Crystal record: Lu2HfZrN2O4 (C2)

This crystal was built from LaHfNO2 (I212121; itself a constructed crystal) by replacing 50% of the Hf by Zr in an ordered pattern, then replacing La by Lu.

How was it computed?
The geometry is from r2SCAN (our DFT code, 500 eV cutoff) under symmetry constraints. Single-point runs followed with the hybrid HSE06 (VASP). Values from PBEsol (our DFT code) follow a separate relaxation.

Computing times, on virtual CPUs of a shared AMD EPYC server
Method | k-points | One run
r2SCAN (our DFT code) | 6×6×6 | 1.8 min on 1 CPU
PBEsol (our DFT code) | 6×6×6 | 75 s on 1 CPU
MS1 (VASP) | 6×6×6 | not given
r2SCAN+D3(BJ) (our DFT code) | 6×6×6 | 69 s on 1 CPU
HSE06 (VASP) | 3×3×3 | not given
DD-RSH-CAM+SOC (our DFT code) | 3×3×3 | 9.2 min on 2 CPUs
One run is the wall time to compute the 10-atom cell from scratch, at fixed geometry with those k-points, plus any analysis of its bands, orbitals and charges, which differs between methods. One run of DD-RSH-CAM+SOC (our DFT code) leaves out the run for its permittivity.

A static permittivity above about 25 can be sensitive to the pseudopotential for Hf. Programs then differ by 10 to 40%, and two that agree can share an error.

Where are the atoms?
data_Lu2HfZrN2O4
_symmetry_space_group_name_H-M 'C2'
_symmetry_Int_Tables_number 5
_cell_length_a 9.815
_cell_length_b 5.737
_cell_length_c 5.552
_cell_angle_alpha 90
_cell_angle_beta 124.38
_cell_angle_gamma 90
loop_
_atom_site_label
_atom_site_fract_x
_atom_site_fract_y
_atom_site_fract_z
N1 0.0849 0.2561 0.828
O1 0.2541 0.4726 0.4027
O2 0.4221 0.2569 0.1666
Lu1 0.2508 0.0148 0.207
Zr1 0 0.4832 0
Hf1 0 0.0161 0.5

What is known of its stability?
At 0 K, r2SCAN finds no imaginary vibration at the zone centre, though the machine-learned potential MACE-MPA-0+D3(BJ) finds it unstable, with imaginary vibration in a supercell of 80 atoms (down to 74i cm⁻¹).

What does the calculation predict?
Property | r2SCAN | HSE06 | PBEsol
Band gap (eV) | 2.89 | 3.65 | 2.46
Formation energy (eV/atom) | −3.007 | n/a | −2.796
Volume per atom (Å³) | 12.90 | n/a | 12.70
Mean static permittivity | 42.1 | n/a | 37.3
Bulk modulus (GPa) | n/a | n/a | 169

In r2SCAN the gap is indirect; the valence edge is mainly N p.